Relaxed crystal structures

CuAuSe4 (P21/m), relaxed in r2SCAN:
{"group": "P2_1/m", "cell": {"a": 4.486, "b": 7.454, "c": 8.127, "beta": 93.63}, "sites": [["Cu", "2e", 0.4605, 0.25, 0.3383], ["Au", "2a", 0, 0, 0], ["Se", "2e", 0.568, 0.25, 0.6319], ["Se", "2e", 0.6539, 0.25, 0.0674], ["Se", "4f", 0.1034, 0.4995, 0.3053]]}

CuInP2Se6 (P-31c), relaxed in r2SCAN:
{"group": "P-31c", "cell": {"a": 6.404, "c": 13.885}, "sites": [["Cu", "2d", "2/3", "1/3", 0.25], ["In", "2a", 0, 0, 0.25], ["P", "4f", "1/3", "2/3", 0.1691], ["Se", "12i", 0.3468, 0.3424, 0.1276]]}

CuInP2Se6 (P31c), relaxed in r2SCAN:
{"group": "P31c", "cell": {"a": 6.461, "c": 14.001}, "sites": [["Cu", "2b", "2/3", "1/3", 0.344], ["In", "2a", 0, 0, 0.2267], ["P", "2b", "1/3", "2/3", 0.1608], ["P", "2b", "1/3", "2/3", 0.3219], ["Se", "6c", 0.3497, 0.3503, 0.1185], ["Se", "6c", 0.6744, 0.6951, 0.3703]]}

BaCuSe2 (Cmce), relaxed in r2SCAN:
{"group": "Cmce", "cell": {"a": 20.789, "b": 6.157, "c": 6.157}, "sites": [["Ba", "8d", 0.11, 0, 0], ["Se", "8d", 0.3138, 0, 0], ["Cu", "8e", 0.25, 0.2476, 0.25], ["Se", "8f", 0, 0.1374, 0.3626]]}

BaCuSe2 (P4/nmm), relaxed in r2SCAN:
{"group": "P4/nmm", "origin": 2, "cell": {"a": 4.285, "c": 10.734}, "sites": [["Ba", "2c", 0.25, 0.25, 0.2274], ["Se", "2c", 0.25, 0.25, 0.6272], ["Cu", "2b", 0.75, 0.25, 0.5], ["Se", "2a", 0.75, 0.25, 0]]}

TlLa2CuSe4 (Cmcm), relaxed in r2SCAN:
{"group": "Cmcm", "cell": {"a": 4.284, "b": 14.666, "c": 14.72}, "sites": [["Tl", "4c", 0, 0.1076, 0.25], ["La", "8f", 0, 0.3652, 0.0625], ["Cu", "4c", 0, 0.8388, 0.25], ["Se", "8f", 0, 0.7356, 0.1178], ["Se", "4c", 0, 0.4315, 0.25], ["Se", "4a", 0, 0, 0]]}

KLa2CuSe6 (C2/c), relaxed in r2SCAN:
{"group": "C2/c", "cell": {"a": 7.221, "b": 22.435, "c": 7.244, "beta": 105.77}, "sites": [["K", "4d", 0.25, 0.25, 0.5], ["La", "4e", 0, 0.0716, 0.75], ["La", "4e", 0.5, 0.0686, 0.25], ["Cu", "4e", 0, 0.0783, 0.25], ["Se", "8f", 0.7565, 0.0265, 0.0087], ["Se", "8f", 0.853, 0.1598, 0.3945], ["Se", "8f", 0.3584, 0.1486, 0.901]]}

CuScP2Se6 (P-31c), relaxed in r2SCAN:
{"group": "P-31c", "cell": {"a": 6.377, "c": 13.882}, "sites": [["Cu", "2d", "2/3", "1/3", 0.25], ["Sc", "2a", 0, 0, 0.25], ["P", "4f", "1/3", "2/3", 0.1699], ["Se", "12i", 0.3353, 0.3357, 0.1282]]}

CuScP2Se6 (P31c), relaxed in r2SCAN:
{"group": "P31c", "cell": {"a": 6.457, "c": 14.008}, "sites": [["Cu", "2b", "2/3", "1/3", 0.342], ["Sc", "2a", 0, 0, 0.2396], ["P", "2b", "1/3", "2/3", 0.1654], ["P", "2b", "1/3", "2/3", 0.3248], ["Se", "6c", 0.318, 0.334, 0.1229], ["Se", "6c", 0.673, 0.6952, 0.3747]]}

BaCuSe2 (I4/mmm), relaxed in r2SCAN:
{"group": "I4/mmm", "cell": {"a": 4.197, "c": 23.428}, "sites": [["Ba", "4e", 0, 0, 0.385], ["Cu", "4d", 0, 0.5, 0.25], ["Se", "4e", 0, 0, 0.191], ["Se", "4e", 0, 0, 0.0517]]}

BaCuSe2 (P4/nmm), relaxed in r2SCAN:
{"group": "P4/nmm", "origin": 2, "cell": {"a": 4.374, "c": 11.11}, "sites": [["Ba", "2c", 0.25, 0.25, 0.3118], ["Cu", "2a", 0.75, 0.25, 0], ["Se", "2c", 0.25, 0.25, 0.6136], ["Se", "2c", 0.25, 0.25, 0.893]]}
